Relaxed structures from a DFT study of Al on Ni's site in Ni (Fm-3m)

They can include metastable forms and reference structures, such as a clean host or a free molecule. Learned potentials proposed many of the starting structures, and made any amorphous part.

A periodic cell (AlNi107, net moment 68.5 μB), relaxed in RPBE:
108
Lattice="0 -10.6589 0 -10.6589 0 0 0 0 -10.6589" pbc="T T T"
Ni -7.108 -8.882 -8.882
Ni -3.551 -8.882 -8.882
Al 0 -8.882 -8.882
Ni -8.872 -7.096 -8.882
Ni -5.329 -7.105 -8.882
Ni -1.787 -7.096 -8.882
Ni -7.095 -5.318 -8.882
Ni -3.564 -5.318 -8.882
Ni 0 -5.332 -8.882
Ni -8.882 -3.553 -8.882
Ni -5.329 -3.553 -8.882
Ni -1.777 -3.553 -8.882
Ni -7.095 -1.788 -8.882
Ni -3.564 -1.788 -8.882
Ni 0 -1.774 -8.882
Ni -8.872 -0.01 -8.882
Ni -5.329 0 -8.882
Ni -1.787 -0.01 -8.882
Ni -8.872 -8.882 -7.096
Ni -5.329 -8.882 -7.105
Ni -1.787 -8.882 -7.096
Ni -7.105 -7.104 -7.104
Ni -3.554 -7.104 -7.104
Ni 0 -7.096 -7.096
Ni -8.881 -5.329 -7.104
Ni -5.329 -5.329 -7.103
Ni -1.778 -5.329 -7.104
Ni -7.106 -3.553 -7.103
Ni -3.553 -3.553 -7.103
Ni 0 -3.553 -7.105
Ni -8.881 -1.777 -7.104
Ni -5.329 -1.777 -7.103
Ni -1.778 -1.777 -7.104
Ni -7.105 -0.001 -7.104
Ni -3.554 -0.001 -7.104
Ni 0 -0.01 -7.096
Ni -7.095 -8.882 -5.318
Ni -3.564 -8.882 -5.318
Ni 0 -8.882 -5.332
Ni -8.881 -7.104 -5.329
Ni -5.329 -7.103 -5.329
Ni -1.778 -7.104 -5.329
Ni -7.106 -5.329 -5.329
Ni -3.553 -5.329 -5.329
Ni 0 -5.318 -5.318
Ni -8.879 -3.553 -5.329
Ni -5.329 -3.553 -5.328
Ni -1.78 -3.553 -5.329
Ni -7.106 -1.777 -5.329
Ni -3.553 -1.777 -5.329
Ni 0 -1.788 -5.318
Ni -8.881 -0.001 -5.329
Ni -5.329 -0.003 -5.329
Ni -1.778 -0.001 -5.329
Ni -8.882 -8.882 -3.553
Ni -5.329 -8.882 -3.553
Ni -1.777 -8.882 -3.553
Ni -7.106 -7.103 -3.553
Ni -3.553 -7.103 -3.553
Ni 0 -7.105 -3.553
Ni -8.879 -5.329 -3.553
Ni -5.329 -5.328 -3.553
Ni -1.78 -5.329 -3.553
Ni -7.105 -3.553 -3.553
Ni -3.554 -3.553 -3.553
Ni 0 -3.553 -3.553
Ni -8.879 -1.777 -3.553
Ni -5.329 -1.778 -3.553
Ni -1.78 -1.777 -3.553
Ni -7.106 -0.003 -3.553
Ni -3.553 -0.003 -3.553
Ni 0 0 -3.553
Ni -7.095 -8.882 -1.788
Ni -3.564 -8.882 -1.788
Ni 0 -8.882 -1.774
Ni -8.881 -7.104 -1.777
Ni -5.329 -7.103 -1.777
Ni -1.778 -7.104 -1.777
Ni -7.106 -5.329 -1.777
Ni -3.553 -5.329 -1.777
Ni 0 -5.318 -1.788
Ni -8.879 -3.553 -1.777
Ni -5.329 -3.553 -1.778
Ni -1.78 -3.553 -1.777
Ni -7.106 -1.777 -1.777
Ni -3.553 -1.777 -1.777
Ni 0 -1.788 -1.788
Ni -8.881 -0.001 -1.777
Ni -5.329 -0.003 -1.777
Ni -1.778 -0.001 -1.777
Ni -8.872 -8.882 -0.01
Ni -5.329 -8.882 0
Ni -1.787 -8.882 -0.01
Ni -7.105 -7.104 -0.001
Ni -3.554 -7.104 -0.001
Ni 0 -7.096 -0.01
Ni -8.881 -5.329 -0.001
Ni -5.329 -5.329 -0.003
Ni -1.778 -5.329 -0.001
Ni -7.106 -3.553 -0.003
Ni -3.553 -3.553 -0.003
Ni 0 -3.553 0
Ni -8.881 -1.777 -0.001
Ni -5.329 -1.777 -0.003
Ni -1.778 -1.777 -0.001
Ni -7.105 -0.001 -0.001
Ni -3.554 -0.001 -0.001
Ni 0 -0.01 -0.01

A periodic cell (AlNi107, net moment 64.9 μB), relaxed in PBEsol:
108
Lattice="0 -10.388 0 -10.388 0 0 0 0 -10.388" pbc="T T T"
Ni -6.928 -8.657 -8.657
Ni -3.46 -8.657 -8.657
Al 0 -8.657 -8.657
Ni -8.644 -6.913 -8.657
Ni -5.194 -6.925 -8.657
Ni -1.744 -6.913 -8.657
Ni -6.915 -5.184 -8.657
Ni -3.473 -5.184 -8.657
Ni 0 -5.196 -8.657
Ni -8.656 -3.463 -8.657
Ni -5.194 -3.463 -8.657
Ni -1.732 -3.463 -8.657
Ni -6.915 -1.742 -8.657
Ni -3.473 -1.742 -8.657
Ni 0 -1.729 -8.657
Ni -8.644 -0.012 -8.657
Ni -5.194 -0.001 -8.657
Ni -1.744 -0.012 -8.657
Ni -8.644 -8.657 -6.913
Ni -5.194 -8.657 -6.925
Ni -1.744 -8.657 -6.913
Ni -6.924 -6.924 -6.924
Ni -3.464 -6.924 -6.924
Ni 0 -6.913 -6.913
Ni -8.655 -5.192 -6.924
Ni -5.194 -5.194 -6.922
Ni -1.733 -5.192 -6.924
Ni -6.925 -3.463 -6.922
Ni -3.463 -3.463 -6.922
Ni 0 -3.463 -6.925
Ni -8.655 -1.733 -6.924
Ni -5.194 -1.732 -6.922
Ni -1.733 -1.733 -6.924
Ni -6.924 -0.002 -6.924
Ni -3.464 -0.002 -6.924
Ni 0 -0.012 -6.913
Ni -6.915 -8.657 -5.184
Ni -3.473 -8.657 -5.184
Ni 0 -8.657 -5.196
Ni -8.655 -6.924 -5.192
Ni -5.194 -6.922 -5.194
Ni -1.733 -6.924 -5.192
Ni -6.925 -5.194 -5.194
Ni -3.463 -5.194 -5.194
Ni 0 -5.184 -5.184
Ni -8.653 -3.463 -5.194
Ni -5.194 -3.463 -5.193
Ni -1.735 -3.463 -5.194
Ni -6.925 -1.732 -5.194
Ni -3.463 -1.732 -5.194
Ni 0 -1.742 -5.184
Ni -8.655 -0.002 -5.192
Ni -5.194 -0.003 -5.194
Ni -1.733 -0.002 -5.192
Ni -8.656 -8.657 -3.463
Ni -5.194 -8.657 -3.463
Ni -1.732 -8.657 -3.463
Ni -6.925 -6.922 -3.463
Ni -3.463 -6.922 -3.463
Ni 0 -6.925 -3.463
Ni -8.653 -5.194 -3.463
Ni -5.194 -5.193 -3.463
Ni -1.735 -5.194 -3.463
Ni -6.924 -3.463 -3.463
Ni -3.464 -3.463 -3.463
Ni 0 -3.463 -3.463
Ni -8.653 -1.732 -3.463
Ni -5.194 -1.733 -3.463
Ni -1.735 -1.732 -3.463
Ni -6.925 -0.003 -3.463
Ni -3.463 -0.003 -3.463
Ni 0 -0.001 -3.463
Ni -6.915 -8.657 -1.742
Ni -3.473 -8.657 -1.742
Ni 0 -8.657 -1.729
Ni -8.655 -6.924 -1.733
Ni -5.194 -6.922 -1.732
Ni -1.733 -6.924 -1.733
Ni -6.925 -5.194 -1.732
Ni -3.463 -5.194 -1.732
Ni 0 -5.184 -1.742
Ni -8.653 -3.463 -1.732
Ni -5.194 -3.463 -1.733
Ni -1.735 -3.463 -1.732
Ni -6.925 -1.732 -1.732
Ni -3.463 -1.732 -1.732
Ni 0 -1.742 -1.742
Ni -8.655 -0.002 -1.733
Ni -5.194 -0.003 -1.732
Ni -1.733 -0.002 -1.733
Ni -8.644 -8.657 -0.012
Ni -5.194 -8.657 -0.001
Ni -1.744 -8.657 -0.012
Ni -6.924 -6.924 -0.002
Ni -3.464 -6.924 -0.002
Ni 0 -6.913 -0.012
Ni -8.655 -5.192 -0.002
Ni -5.194 -5.194 -0.003
Ni -1.733 -5.192 -0.002
Ni -6.925 -3.463 -0.003
Ni -3.463 -3.463 -0.003
Ni 0 -3.463 -0.001
Ni -8.655 -1.733 -0.002
Ni -5.194 -1.732 -0.003
Ni -1.733 -1.733 -0.002
Ni -6.924 -0.002 -0.002
Ni -3.464 -0.002 -0.002
Ni 0 -0.012 -0.012
